Relaxed point defects in Ag2Ba2ZnO2Se2 (Cmce)

Each is one defect in a periodic cell, named by the atoms that it adds and removes. Nearby atoms may have rearranged, and its site needn't be the most stable one. Unless it was free, the lattice is the bulk crystal's, which may come from another functional.

Se in place of one Ag atom (Ag15Ba16O16Se17Zn8, charge +3), relaxed in r2SCAN:
72
Lattice="0 -12.1255 0 10.0795 -3.0314 -6.0628 10.0795 3.0314 6.0628" pbc="T T T"
Zn 10.03 -3.028 -5.99
O 10.068 -7.789 -4.778
O 10.081 -13.808 -4.727
O 10.078 -10.81 -4.395
O 10.061 -4.731 -4.306
Zn 10.04 -12.196 -3.157
Se 6.802 -12.129 -3.069
Ba 8.34 -9.104 -3.097
Ba 11.818 -9.097 -3.072
Se 13.415 -12.167 -3.048
Se 6.785 -6.1 -2.98
Se 13.326 -6.059 -3.01
Ba 8.285 -3.034 -2.984
Zn 10.068 -6.002 -2.941
Ba 11.787 -3.038 -2.943
Ag 5.068 -10.552 -1.91
O 10.108 -1.276 -1.754
O 10.078 -7.394 -1.702
Ag 15.119 -7.586 -1.601
Ag 5.007 -7.545 -1.551
Ag 15.131 -10.609 -1.494
Ag 5.052 -4.525 -1.463
Ag 15.048 -4.547 -1.477
Ag 5.088 -1.491 -1.534
O 10.056 -10.372 -1.317
O 10.067 -4.365 -1.286
Ag 15.089 -1.461 -1.231
Ba 8.407 -12.146 -0.067
Se 13.373 -9.125 -0.05
Zn 10.126 -8.991 -0.098
Se 16.842 -6.004 -0.076
Ba 11.82 -12.112 0.012
Se 6.675 -9.182 0.007
Ba 1.711 -9.054 -0.048
Ba 18.354 -9.077 -0.047
Se 3.292 -6.089 -0.004
Ba 8.314 -6.066 0.026
Ba 11.878 -6.078 0.012
Ba 1.735 -3.047 0.046
Se 6.821 -3.025 0.003
Se 13.364 -3.02 0.04
Se 16.904 -0.001 0.014
Se 3.57 -12.001 0.139
Zn 10.096 -3.153 0.146
Ba 18.41 -3.017 0.055
O 10.075 -7.778 1.298
Ag 15.121 -7.597 1.314
O 10.095 -1.712 1.341
Se 5.087 -10.609 1.516
Ag 15.122 -10.634 1.495
Ag 5.021 -7.583 1.521
Ag 5.034 -4.704 1.509
Ag 15.133 -4.568 1.529
Ag 5.041 -1.911 1.538
O 10.08 -4.705 1.688
Ag 15.118 -1.522 1.662
O 10.075 -10.839 1.765
Se 6.561 0.08 2.934
Ba 11.839 -9.078 2.999
Se 6.787 -6.108 3.011
Se 13.335 -6.044 3.009
Ba 8.306 -3.042 3.022
Zn 10.133 -0.058 3.014
Ba 8.415 -9.07 3.056
Zn 10.097 -5.986 3.052
Ba 11.882 -3.003 3.056
Se 13.396 0.058 3.11
O 10.089 -7.343 4.325
O 10.007 -1.308 4.365
O 10.064 -4.337 4.693
O 10.179 1.762 4.814
Zn 10.037 -3.007 6.001

Se in place of one Ag atom (Ag15Ba16O16Se17Zn8, charge +1), relaxed in r2SCAN:
72
Lattice="0 -12.1255 0 10.0795 -3.0314 -6.0628 10.0795 3.0314 6.0628" pbc="T T T"
Zn 10.03 -3.142 -5.978
O 10.085 -13.883 -4.754
O 10.092 -7.805 -4.758
O 10.074 -10.848 -4.327
O 10.094 -4.744 -4.33
Ba 8.325 -9.086 -3.105
Ba 11.843 -9.11 -3.087
Se 13.494 -12.174 -2.982
Se 6.815 -12.137 -3.023
Zn 10.027 -12.087 -2.956
Se 13.35 -6.068 -3.012
Se 6.818 -6.049 -3.033
Ba 8.314 -3.015 -2.999
Ba 11.834 -3.025 -2.978
Zn 10.086 -6.008 -2.949
Ag 5.155 -10.554 -1.694
O 10.087 -7.413 -1.708
O 10.105 -1.316 -1.696
Ag 5.017 -7.488 -1.629
Ag 15.189 -10.577 -1.472
Ag 15.114 -7.555 -1.547
Ag 5.058 -4.527 -1.504
Ag 15.117 -4.528 -1.506
Ag 5.086 -1.491 -1.52
Ag 15.226 -1.581 -1.438
O 10.071 -10.432 -1.326
O 10.097 -4.38 -1.322
Se 6.834 -9.058 -0.068
Zn 10.067 -9.003 -0.134
Se 13.373 -9.161 -0.043
Ba 1.654 -9.094 -0.036
Ba 18.383 -9.113 0.002
Se 3.316 -6.105 0.004
Ba 11.887 -6.088 0.017
Se 16.854 -6.095 -0.002
Ba 8.307 -6.047 -0.004
Ba 18.36 -3.061 0.04
Se 6.795 -3.034 0.011
Se 13.371 -3.03 0.032
Se 16.892 -0.002 0.035
Ba 1.768 -3.077 0.058
Zn 10.089 -3.114 0.064
Se 3.346 -0.064 0.051
Ba 8.316 -0.008 0.07
Ba 11.789 -0.02 0.085
Se 4.511 -10.172 1.047
O 10.066 -7.794 1.279
O 10.078 -1.754 1.339
Ag 15.097 -7.631 1.433
Ag 15.118 -10.638 1.531
Ag 5.165 -7.444 1.472
Ag 15.129 -4.572 1.49
Ag 5.018 -4.506 1.51
Ag 15.104 -1.523 1.546
Ag 5.131 -1.55 1.618
O 10.09 -4.743 1.672
O 10.072 -10.866 1.787
Ba 8.31 -9.12 3.026
Ba 11.791 -9.099 3.009
Se 6.806 -6.06 3.034
Se 13.381 -6.102 3.03
Zn 10.044 -6.048 3
Ba 8.291 -3.028 3.033
Ba 11.861 -3.038 3.033
Se 6.837 -0.037 3.099
Zn 10.035 -0.002 3.145
Se 13.393 0.025 3.1
O 10.05 -7.374 4.293
O 10.111 -1.37 4.413
O 10.055 -4.351 4.715
O 10.098 1.671 4.776
Zn 10.066 -2.952 5.95

Se in place of one Ba atom (Ag16Ba15O16Se17Zn8, charge +2), loosely relaxed in r2SCAN:
72
Lattice="0 -12.1255 0 10.0795 -3.0314 -6.0628 10.0795 3.0314 6.0628" pbc="T T T"
Zn 10.098 -3.163 -6.016
Zn 10.008 -9.308 -5.908
O 10.069 -13.917 -4.753
O 10.07 -7.795 -4.844
O 9.998 -10.771 -4.423
O 10.089 -4.72 -4.449
Ba 8.243 -3.081 -3.184
Ba 11.91 -3.019 -3.11
Se 6.915 -12.088 -2.968
Se 13.346 -12.114 -3.004
Ba 11.831 -9.029 -3.025
Ba 8.244 -8.867 -3.026
Se 6.673 -5.974 -3.035
Se 13.426 -6.001 -3.04
Zn 10.141 -5.877 -2.975
Zn 9.617 -11.708 -2.811
O 10.087 -7.31 -1.813
Ag 15.164 -10.569 -1.611
Ag 15.114 -1.504 -1.619
O 9.632 -1.211 -1.577
Ag 5.102 -10.615 -1.477
Ag 5.09 -7.65 -1.456
Ag 15.162 -7.567 -1.472
Ag 4.993 -4.513 -1.522
Ag 15.109 -4.463 -1.483
O 10.104 -4.34 -1.474
Ag 5.061 -1.483 -1.531
O 10.143 -10.419 -1.42
Se 8.625 -1.001 -0.173
Se 6.982 -2.872 -0.071
Se 16.809 -0.046 -0.052
Ba 11.899 -11.978 0.027
Ba 18.365 -9.173 -0.001
Se 6.867 -9.142 0.013
Se 13.5 -9.125 0.017
Ba 11.906 -6.324 -0.009
Ba 8.359 -6.135 -0.029
Se 16.818 -6.035 0.041
Ba 1.756 -3.102 0.006
Ba 18.39 -3.096 -0.017
Se 13.101 -3.03 0.047
Se 3.307 -0.037 -0.01
Ba 1.755 -9.172 0.076
Se 3.422 -6.048 0.062
Zn 9.841 -9.4 0.153
Zn 10.51 -3.478 0.158
O 9.751 -1.735 0.907
O 10.039 -7.832 1.206
Ag 15.026 -1.537 1.392
Ag 5.089 -10.666 1.459
Ag 15.214 -10.608 1.548
Ag 5.108 -7.717 1.523
Ag 15.05 -4.528 1.501
Ag 5.093 -1.542 1.486
Ag 15.167 -7.607 1.615
Ag 4.996 -4.583 1.634
O 10.215 -10.731 1.668
O 10.166 -4.631 1.711
Ba 8.297 -9.012 3.023
Ba 11.866 -8.985 3.032
Se 6.832 -5.972 2.963
Se 6.778 0.004 3.028
Se 13.424 0.057 3.04
Se 13.395 -6.037 3.066
Ba 8.279 -2.964 3.131
Zn 10.065 0.268 3.133
Zn 10.133 -5.862 3.161
Ba 11.962 -2.995 3.23
O 10.103 -1.285 4.125
O 10.081 -7.33 4.306
O 10.093 -4.358 4.704
O 10.065 1.692 4.678

Se in place of one Ba atom (Ag16Ba15O16Se17Zn8, charge -2), relaxed in r2SCAN:
72
Lattice="0 -12.1255 0 10.0795 -3.0314 -6.0628 10.0795 3.0314 6.0628" pbc="T T T"
Zn 10.03 -9.243 -5.857
O 10.111 -13.879 -4.785
O 10.103 -7.762 -4.73
O 10.103 -4.759 -4.391
O 10.04 -10.789 -4.283
Zn 10.02 -6.138 -3.164
Se 6.789 -12.15 -3.066
Se 13.425 -6.078 -3.066
Se 6.892 -6.048 -3.115
Ba 11.836 -3.07 -3.062
Ba 8.342 -2.97 -3.059
Se 13.346 -12.152 -2.98
Ba 11.907 -9.019 -2.997
Ba 8.304 -9.126 -2.898
Zn 10.108 -11.904 -2.714
Ag 4.882 -7.297 -1.936
O 10.041 -7.334 -1.758
O 10.21 -1.399 -1.751
Ag 4.902 -10.765 -1.671
Ag 15.148 -4.566 -1.57
Ag 15.169 -7.569 -1.522
Ag 5.142 -4.458 -1.497
Ag 15.14 -1.564 -1.468
Ag 5.145 -1.517 -1.484
Ag 15.121 -10.642 -1.355
O 10.509 -10.409 -1.411
O 10.016 -4.273 -1.28
Zn 9.928 -2.722 -0.198
Ba 1.732 -3.081 -0.105
Ba 18.428 -3.065 -0.104
Se 7.806 -10.471 0.021
Ba 18.445 -9.154 0.043
Ba 1.789 -9.136 0.023
Se 13.411 -9.073 0.003
Se 6.061 -8.838 -0.023
Se 3.382 -6.1 -0.015
Ba 8.33 -6.07 -0.023
Ba 11.762 -6.051 -0.048
Se 16.971 -6.105 0.019
Se 13.377 -3.087 -0.003
Se 6.894 -3.041 -0.003
Se 3.28 -0.078 -0.001
Ba 11.845 -0.052 0.017
Se 16.898 -0.049 -0.015
Zn 10.043 -9.412 0.198
O 10.086 -7.826 1.331
Ag 15.141 -4.647 1.334
O 10.198 -1.776 1.398
Ag 5.152 -1.548 1.439
Ag 15.163 -7.626 1.462
Ag 5.12 -4.496 1.494
Ag 15.13 -1.609 1.513
Ag 15.164 -10.658 1.565
Ag 4.891 -10.799 1.69
O 10.392 -10.774 1.752
O 10.049 -4.863 1.78
Ag 4.879 -7.346 1.889
Zn 10.018 -0.215 2.709
Zn 10.082 -6.327 2.907
Ba 8.33 -9.237 3.014
Se 13.333 -6.09 2.96
Ba 8.356 -3.103 3.021
Ba 11.783 -3.134 3.045
Se 6.787 -0.063 3.046
Se 13.454 -0.082 3.031
Ba 11.913 -9.172 3.07
Se 6.869 -6.097 3.091
O 10.049 -1.301 4.252
O 10.122 -7.468 4.375
O 10.068 1.698 4.742
O 10.111 -4.37 4.861
Zn 10.092 -9.103 6.02

Se in place of one Ba atom (Ag16Ba15O16Se17Zn8, charge -4), loosely relaxed in r2SCAN:
72
Lattice="0 -12.1255 0 10.0795 -3.0314 -6.0628 10.0795 3.0314 6.0628" pbc="T T T"
Zn 10.013 -9.285 -5.875
O 10.12 -13.831 -4.812
O 10.051 -7.761 -4.817
O 10.112 -4.688 -4.419
O 10.02 -10.79 -4.342
Se 6.847 -12.127 -3.127
Se 13.361 -6.072 -3.071
Se 6.848 -6.021 -3.12
Ba 11.95 -3.027 -3.132
Ba 8.365 -2.94 -3.086
Se 13.293 -12.026 -3.035
Ba 11.851 -8.944 -3.024
Zn 10.046 -5.903 -3.029
Ba 8.3 -9.047 -2.886
Zn 10.008 -11.886 -2.723
O 10.024 -7.271 -1.803
O 10.273 -1.436 -1.848
Ag 4.853 -7.453 -1.659
Ag 5.114 -1.642 -1.647
Ag 15.121 -10.562 -1.5
O 10.339 -10.328 -1.503
Ag 15.135 -7.574 -1.516
Ag 5.06 -4.584 -1.518
O 10.06 -4.325 -1.385
Ag 14.935 -1.363 -1.382
Ag 14.923 -4.742 -1.338
Ag 5.774 -11.1 -0.955
Zn 10.031 -2.768 -0.286
Ba 1.658 -3.029 -0.168
Se 6.475 -8.732 -0.055
Ba 18.413 -3.074 -0.095
Se 16.886 -12.113 -0.009
Ba 1.786 -9.121 0.001
Se 13.41 -9.069 -0.005
Ba 18.41 -9.122 0.015
Ba 8.305 -6.109 -0.014
Ba 11.741 -6.13 -0.008
Se 3.175 -5.99 -0.002
Se 6.852 -3.174 -0.036
Se 3.365 -0.036 -0.02
Ba 11.823 -0.045 -0.039
Se 16.944 -6.119 0.053
Se 13.28 -3.088 0.058
Zn 9.842 -9.698 0.282
Se 8.17 -11.672 0.552
Ag 5.755 -1.035 1.06
O 9.914 -7.969 1.269
O 10.335 -1.912 1.336
Ag 15.133 -10.604 1.482
Ag 15.139 -4.592 1.527
Ag 5.016 -4.421 1.495
Ag 15.113 -1.591 1.489
Ag 15.124 -7.578 1.575
Ag 4.923 -7.368 1.624
Ag 5.058 -10.441 1.696
O 10.007 -4.902 1.742
O 10.722 -10.77 1.777
Zn 9.788 -0.239 2.404
Ba 8.286 -9.287 2.988
Zn 9.997 -6.247 2.978
Se 13.353 -6.078 2.983
Ba 11.784 -3.118 3.049
Ba 8.304 -3.025 2.978
Se 13.456 -0.066 3.003
Ba 11.939 -9.1 3.087
Se 6.833 -6.075 3.072
Se 6.405 -0.056 3.416
O 9.905 -1.207 4.086
O 10.095 -7.44 4.37
O 10.033 1.753 4.747
O 10.058 -4.378 4.789
Zn 10.061 -9.06 6.014

Se in place of one Ba atom (Ag16Ba15O16Se17Zn8, charge +1, atomic moments summing to 0.7 μB), loosely relaxed in r2SCAN:
72
Lattice="0 -12.1255 0 10.0795 -3.0314 -6.0628 10.0795 3.0314 6.0628" pbc="T T T"
Zn 10.078 -3.188 -5.969
Zn 10.025 -9.299 -5.939
O 10.077 -7.791 -4.865
O 10.056 -13.907 -4.749
O 10.028 -10.756 -4.451
O 10.079 -4.719 -4.448
Se 6.687 -6.021 -3.071
Ba 8.24 -3.058 -3.072
Ba 11.88 -2.986 -3.094
Se 13.34 -12.094 -3.003
Ba 11.855 -8.992 -3.031
Ba 8.273 -8.903 -3.023
Se 13.377 -5.998 -3.012
Zn 10.139 -5.866 -2.968
Se 6.941 -12.102 -2.938
Zn 9.803 -11.706 -2.843
O 10.074 -7.307 -1.815
O 9.909 -1.155 -1.674
Ag 15.158 -10.59 -1.574
Ag 15.095 -1.492 -1.574
Ag 5.119 -10.625 -1.475
Ag 5.094 -7.612 -1.451
Ag 15.142 -7.547 -1.511
Ag 4.99 -4.529 -1.515
Ag 15.091 -4.47 -1.493
O 10.08 -4.349 -1.48
Ag 5.097 -1.482 -1.497
O 10.186 -10.355 -1.445
Se 8.75 -0.955 -0.326
Ba 11.887 -11.977 0.04
Ba 18.37 -9.177 0.018
Se 6.86 -9.136 0.018
Se 13.514 -9.119 0.033
Ba 11.881 -6.321 0
Ba 8.315 -6.138 -0.038
Se 16.829 -6.055 0.017
Ba 1.78 -3.098 0
Se 6.727 -3.122 0.026
Ba 18.375 -3.111 -0.021
Se 16.82 -0.051 -0.005
Se 3.297 -0.028 -0.011
Ba 1.75 -9.173 0.055
Se 3.346 -6.095 0.054
Zn 10.475 -3.475 0.143
Se 13.108 -3.04 0.051
Zn 9.849 -9.395 0.155
O 9.773 -1.758 0.859
O 10.026 -7.826 1.211
Ag 15.022 -1.533 1.441
Ag 5.076 -10.643 1.472
Ag 5.102 -7.669 1.527
Ag 15.058 -4.541 1.477
Ag 5.094 -1.504 1.495
Ag 15.219 -10.599 1.601
Ag 15.187 -7.608 1.615
Ag 4.986 -4.574 1.598
O 10.228 -10.697 1.694
O 10.153 -4.648 1.688
Ba 8.298 -9.024 3.034
Ba 11.862 -8.985 3.048
Se 6.819 -6.015 3.016
Se 13.391 0.05 3.036
Se 13.411 -6.04 3.062
Zn 10.079 -5.865 3.144
Ba 8.239 -2.934 3.059
Se 6.756 0.025 3.055
Zn 10.066 0.268 3.129
Ba 11.954 -2.995 3.214
O 10.089 -1.29 4.111
O 10.073 -7.326 4.298
O 10.069 -4.357 4.671
O 10.064 1.687 4.699

Se in place of one Ba atom (Ag16Ba15O16Se17Zn8, charge -1, atomic moments summing to 0.7 μB), loosely relaxed in r2SCAN:
72
Lattice="0 -12.1255 0 10.0795 -3.0314 -6.0628 10.0795 3.0314 6.0628" pbc="T T T"
Zn 10.035 -9.226 -5.874
O 10.109 -13.865 -4.77
O 10.096 -7.763 -4.728
O 10.097 -4.755 -4.392
O 10.042 -10.781 -4.279
Zn 10.028 -6.131 -3.165
Se 6.803 -12.116 -3.065
Se 6.873 -6.071 -3.084
Se 13.431 -6.081 -3.073
Ba 11.832 -3.067 -3.057
Ba 8.335 -2.973 -3.057
Se 13.371 -12.152 -2.999
Ba 11.882 -9.035 -2.978
Ba 8.311 -9.101 -2.932
Zn 10.042 -11.926 -2.741
Ag 4.828 -7.262 -1.938
O 10.048 -7.33 -1.766
Ag 4.885 -10.751 -1.706
O 10.204 -1.385 -1.745
Ag 15.168 -4.585 -1.581
Ag 15.157 -7.601 -1.535
Ag 5.146 -4.423 -1.487
Ag 15.16 -1.561 -1.507
Ag 5.16 -1.497 -1.487
Ag 15.129 -10.63 -1.369
O 10.318 -10.393 -1.393
O 10.021 -4.261 -1.283
Zn 9.918 -2.715 -0.198
Se 6.243 -8.851 -0.132
Ba 11.756 -6.052 -0.058
Ba 1.748 -3.079 -0.102
Ba 18.442 -3.048 -0.099
Ba 1.773 -9.126 0.025
Se 13.395 -9.087 0.002
Ba 18.441 -9.148 0.045
Se 3.387 -6.108 0.002
Se 16.952 -6.087 -0.02
Ba 8.353 -6.035 -0.023
Se 13.418 -3.076 -0.04
Se 6.892 -3.016 0.007
Se 3.308 -0.051 0.002
Ba 11.83 -0.059 0.009
Se 16.876 -0.05 0.003
Zn 0.041 -0.009 -0.009
Se 7.712 -10.675 0.225
Zn 10.019 -9.453 0.258
O 10.02 -7.855 1.333
Ag 15.133 -4.656 1.34
Ag 15.173 -7.633 1.437
O 10.202 -1.765 1.394
Ag 5.128 -4.518 1.485
Ag 5.125 -1.556 1.467
Ag 15.133 -1.62 1.527
Ag 4.925 -10.742 1.628
Ag 15.156 -10.646 1.569
O 10.405 -10.788 1.766
Ag 4.928 -7.424 1.815
O 10.063 -4.867 1.779
Zn 10.049 -0.222 2.735
Zn 10.079 -6.313 2.921
Se 13.333 -6.092 2.952
Ba 8.375 -3.105 3.015
Ba 11.782 -3.126 3.038
Se 13.458 -0.074 3.027
Se 6.817 -0.041 3.001
Ba 8.356 -9.203 3.094
Ba 11.931 -9.18 3.078
Se 6.854 -6.108 3.074
O 10.055 -1.306 4.272
O 10.124 -7.463 4.376
O 10.096 1.713 4.763
O 10.103 -4.367 4.858

Se in place of one Ba atom (Ag16Ba15O16Se17Zn8, charge -3, atomic moments summing to 0.7 μB), loosely relaxed in r2SCAN:
72
Lattice="0 -12.1255 0 10.0795 -3.0314 -6.0628 10.0795 3.0314 6.0628" pbc="T T T"
Zn 10.018 -9.248 -5.927
O 10.099 -13.845 -4.794
O 10.05 -7.776 -4.81
O 10.106 -4.698 -4.407
O 10.013 -10.79 -4.311
Se 13.331 -6.084 -3.089
Se 6.837 -6.042 -3.114
Ba 8.355 -2.958 -3.061
Ba 11.948 -3.011 -3.117
Se 6.87 -12.109 -3.047
Se 13.308 -12.012 -3.045
Ba 11.825 -8.974 -3.019
Zn 10.081 -5.904 -3.006
Ba 8.286 -9.035 -2.934
Zn 9.96 -11.908 -2.731
O 10.039 -7.281 -1.782
O 10.25 -1.412 -1.801
Ag 5.146 -1.636 -1.725
Ag 15.127 -7.606 -1.564
Ag 4.957 -7.516 -1.563
Ag 15.13 -10.541 -1.542
Ag 5.03 -4.619 -1.531
O 10.206 -10.355 -1.429
Ag 14.92 -4.792 -1.357
O 10.08 -4.317 -1.371
Ag 14.944 -1.305 -1.384
Ag 5.285 -10.846 -1.281
Zn 10.096 -2.775 -0.261
Se 6.78 -3.198 -0.054
Ba 1.684 -3.061 -0.139
Ba 18.425 -3.074 -0.089
Se 16.893 -12.114 -0.004
Ba 1.748 -9.122 0.012
Se 13.404 -9.061 0
Ba 18.397 -9.123 0.019
Se 6.634 -8.891 -0.04
Ba 8.311 -6.086 -0.019
Ba 11.762 -6.099 0.011
Se 16.925 -6.117 0
Se 3.194 -6.044 0.006
Se 13.355 -3.089 0.026
Se 3.309 -0.044 -0.005
Ba 11.848 -0.029 -0.045
Zn 10.024 -9.493 0.253
Se 8.039 0.188 0.907
Ag 5.617 -0.996 0.964
O 9.973 -7.886 1.306
O 10.453 -1.877 1.327
Ag 15.152 -10.595 1.446
Ag 5.007 -7.405 1.533
Ag 15.154 -4.604 1.549
Ag 4.997 -4.447 1.503
Ag 15.123 -1.575 1.504
Ag 5.042 -10.393 1.609
Ag 15.166 -7.599 1.561
O 10.638 -10.717 1.72
O 10.025 -4.87 1.752
Zn 9.91 -0.24 2.49
Ba 8.317 -2.986 2.924
Ba 8.304 -9.285 3.004
Zn 9.976 -6.225 2.987
Se 13.411 -6.109 3.028
Se 13.438 -0.055 2.993
Ba 11.943 -9.1 3.106
Se 6.851 -6.084 3.053
Ba 11.823 -3.147 3.062
Se 6.342 -0.031 3.367
O 9.97 -1.239 4.133
O 10.083 -7.441 4.366
O 10.047 1.738 4.749
O 10.054 -4.385 4.789
Zn 10.057 -9.096 6.047

Se in place of one Zn atom (Ag16Ba16O16Se17Zn7, charge +2), loosely relaxed in r2SCAN:
72
Lattice="0 -12.1255 0 10.0795 -3.0314 -6.0628 10.0795 3.0314 6.0628" pbc="T T T"
Zn 10.085 -9.324 -5.959
O 10.507 -14.065 -5.067
O 10.081 -7.881 -4.806
O 10.065 -10.892 -4.413
O 10.005 -4.78 -4.324
Ba 11.911 -3.091 -3.053
Se 6.792 -12.118 -3.038
Se 13.358 -12.105 -3.04
Ba 8.295 -9.016 -3.01
Ba 11.86 -9.01 -3.02
Se 6.764 -6.067 -3.03
Se 13.419 -6.07 -3.023
Ba 8.267 -3.075 -3.013
Zn 10.034 -5.942 -2.876
Zn 10.096 -11.924 -2.842
O 10.078 -1.365 -1.801
O 10.07 -7.381 -1.697
Ag 15.084 -10.562 -1.566
Ag 5.064 -10.583 -1.545
Ag 5.036 -7.537 -1.542
Ag 15.135 -7.55 -1.526
Ag 5.047 -4.513 -1.522
Ag 15.106 -4.513 -1.518
Ag 15.062 -1.56 -1.546
Ag 5.052 -1.545 -1.521
O 10.087 -10.452 -1.358
O 10.071 -4.359 -1.333
Zn 10.085 -2.943 -0.103
Zn 10.088 -9.171 0.035
Se 6.768 -9.074 -0.024
Se 13.381 -9.068 -0.029
Ba 1.967 -9.049 0.043
Se 3.335 -6.052 0.02
Se 16.845 -6.04 0.017
Se 6.833 -3.059 -0.011
Se 13.314 -3.069 -0.003
Ba 18.416 -3.134 0.045
Se 3.428 -0.008 -0.012
Ba 8.236 -0.021 -0.032
Ba 11.937 -0.016 -0.032
Se 16.668 -0.013 -0.01
Ba 18.186 -8.976 0.094
Ba 8.319 -6.066 0.057
Ba 11.812 -6.069 0.069
Ba 1.782 -3.089 0.051
O 10.083 -1.668 1.278
O 10.068 -7.842 1.361
Ag 5.052 -10.645 1.533
Ag 5.069 -7.57 1.528
Ag 15.088 -7.558 1.531
Ag 5.084 -4.552 1.524
Ag 15.088 -4.538 1.513
Ag 5.089 -1.551 1.514
Ag 15.052 -1.562 1.535
Ag 15.07 -10.614 1.561
O 10.073 -10.779 1.69
O 10.063 -4.749 1.758
Ba 8.195 -9.135 2.828
Zn 10.093 -0.167 2.786
Ba 11.961 -9.108 2.921
Ba 8.282 -2.999 3.006
Ba 11.857 -3.033 3.022
Se 13.325 -0.009 3.049
Se 6.867 -6.066 3.065
Se 13.338 -6.062 3.057
Se 6.812 0 3.05
Zn 9.97 -5.904 3.232
O 10.074 -1.241 4.294
O 9.977 -7.55 4.509
O 10.059 -4.517 4.748
O 10.519 2.032 4.97
Se 9.722 -8.827 5.785

Se in place of one Zn atom (Ag16Ba16O16Se17Zn7, charge +1, atomic moments summing to 0.8 μB), loosely relaxed in r2SCAN:
72
Lattice="0 -12.1255 0 10.0795 -3.0314 -6.0628 10.0795 3.0314 6.0628" pbc="T T T"
Zn 10.111 -9.26 -5.977
O 10.324 -14.103 -5.013
O 10.077 -7.861 -4.762
O 10.074 -10.875 -4.466
O 10.125 -4.841 -4.247
Se 6.839 -12.133 -3.074
Se 13.317 -12.119 -3.081
Ba 8.277 -9.074 -3.056
Ba 11.892 -9.058 -3.07
Se 6.793 -6.059 -3.006
Se 13.411 -6.059 -3.004
Ba 11.876 -3.069 -3.02
Zn 10.097 -11.932 -2.92
Zn 10.083 -6.035 -2.858
Ba 8.303 -3.062 -2.926
O 10.079 -1.319 -1.842
O 10.082 -7.46 -1.675
Ag 15.049 -10.565 -1.59
Ag 15.035 -1.549 -1.586
Ag 5.082 -10.618 -1.538
Ag 5.057 -7.558 -1.509
Ag 15.11 -7.575 -1.504
Ag 5.04 -4.503 -1.5
Ag 15.125 -4.501 -1.512
Ag 5.071 -1.505 -1.518
O 10.095 -10.452 -1.398
O 10.074 -4.383 -1.295
Ba 1.826 -9.153 -0.073
Ba 18.346 -9.073 -0.071
Zn 10.114 -9.045 -0.13
Se 6.805 -9.093 -0.023
Se 13.332 -9.083 -0.021
Se 3.307 -6.08 0.007
Ba 8.293 -6.08 0.032
Ba 11.877 -6.087 0.033
Se 16.848 -6.079 0.005
Se 13.315 -3.057 0.024
Se 6.81 -3.045 0.025
Se 3.401 -0.007 -0.001
Ba 8.307 -0.014 -0.023
Ba 11.89 -0.015 -0.025
Se 16.584 -0.001 0
Se 19.548 -0.028 -0.007
Zn 10.123 -3.158 0.143
Ba 1.791 -3.054 0.075
Ba 18.408 -3.145 0.068
O 10.074 -7.794 1.258
O 10.095 -1.671 1.316
Ag 5.066 -10.627 1.518
Ag 5.048 -7.623 1.507
Ag 15.11 -7.616 1.524
Ag 5.036 -4.549 1.511
Ag 15.129 -4.536 1.505
Ag 5.089 -1.511 1.542
Ag 15.045 -10.576 1.588
Ag 15.045 -1.565 1.589
O 10.083 -10.782 1.735
O 10.088 -4.649 1.673
Zn 10.094 -0.137 2.848
Ba 8.326 -9.035 2.906
Ba 11.861 -9.032 2.997
Se 6.778 -6.048 3.017
Se 13.417 -6.04 3.02
Zn 10.091 -5.885 3.064
Ba 8.28 -2.978 3.067
Ba 11.887 -2.986 3.086
Se 6.834 0.032 3.07
Se 13.325 0.017 3.076
O 10.112 -7.294 4.241
O 10.075 -1.216 4.348
O 10.073 -4.355 4.683
O 10.358 1.96 4.992

Ag in place of one O atom (Ag17Ba16O15Se16Zn8, charge +1), loosely relaxed in r2SCAN:
72
Lattice="0 -12.1255 0 10.0795 -3.0314 -6.0628 10.0795 3.0314 6.0628" pbc="T T T"
O 10.08 -7.739 -4.695
Ag 10.08 -13.648 -4.378
O 10.082 -10.798 -4.362
O 10.081 -4.826 -4.216
Se 6.843 -12.163 -3.065
Se 13.315 -12.163 -3.066
Ba 8.252 -9.097 -3.083
Ba 11.911 -9.094 -3.082
Zn 10.08 -6.262 -3.063
Se 6.722 -6.134 -3.029
Se 13.444 -6.132 -3.032
Ba 8.193 -3.273 -2.863
Ba 11.968 -3.272 -2.862
Zn 10.084 -11.763 -2.745
O 10.08 -1.354 -1.958
O 10.081 -7.509 -1.667
Ag 5.067 -10.644 -1.552
Ag 15.095 -10.646 -1.55
Ag 5.007 -7.602 -1.497
Ag 15.155 -7.602 -1.497
Ag 5.029 -4.523 -1.527
Ag 15.135 -4.522 -1.528
Ag 5.038 -1.464 -1.503
Ag 15.124 -1.463 -1.506
O 10.081 -10.465 -1.287
O 10.081 -4.415 -1.252
Ba 1.856 -8.908 -0.16
Ba 18.306 -8.908 -0.161
Se 3.277 -12.078 -0.008
Se 16.886 -12.079 -0.007
Se 6.786 -9.13 -0.034
Zn 10.081 -9.063 -0.036
Se 13.374 -9.128 -0.035
Ba 8.269 -6.105 -0.032
Ba 11.893 -6.104 -0.032
Se 3.308 -6.002 -0.019
Se 16.853 -6.002 -0.019
Se 6.751 -3.049 0.037
Se 13.412 -3.047 0.035
Ba 1.78 -2.939 0.043
Ba 18.382 -2.941 0.041
Ba 8.304 -0.072 0.048
Ba 11.858 -0.07 0.052
Zn 10.079 -3.224 0.166
O 10.081 -7.752 1.32
O 10.08 -1.748 1.28
Ag 5.017 -10.632 1.515
Ag 15.144 -10.632 1.515
Ag 5.021 -7.643 1.51
Ag 15.139 -7.642 1.51
Ag 5.064 -4.597 1.511
Ag 15.099 -4.597 1.51
Ag 5.031 -1.493 1.499
Ag 15.133 -1.494 1.499
O 10.081 -10.819 1.684
O 10.08 -4.734 1.684
Zn 10.08 -6.191 2.845
Ba 8.253 -9.118 2.953
Ba 11.909 -9.117 2.955
Se 6.788 -6.088 2.985
Se 13.371 -6.087 2.983
Ba 8.306 -3.001 3.036
Ba 11.855 -3.001 3.036
Se 6.779 0.012 3.042
Se 13.387 0.011 3.041
Zn 10.081 0.146 3.173
O 10.08 -7.379 4.281
O 10.081 -1.292 4.399
O 10.081 1.687 4.64
O 10.081 -4.257 4.751
Zn 10.079 -8.885 5.732
Zn 10.081 -2.854 5.978
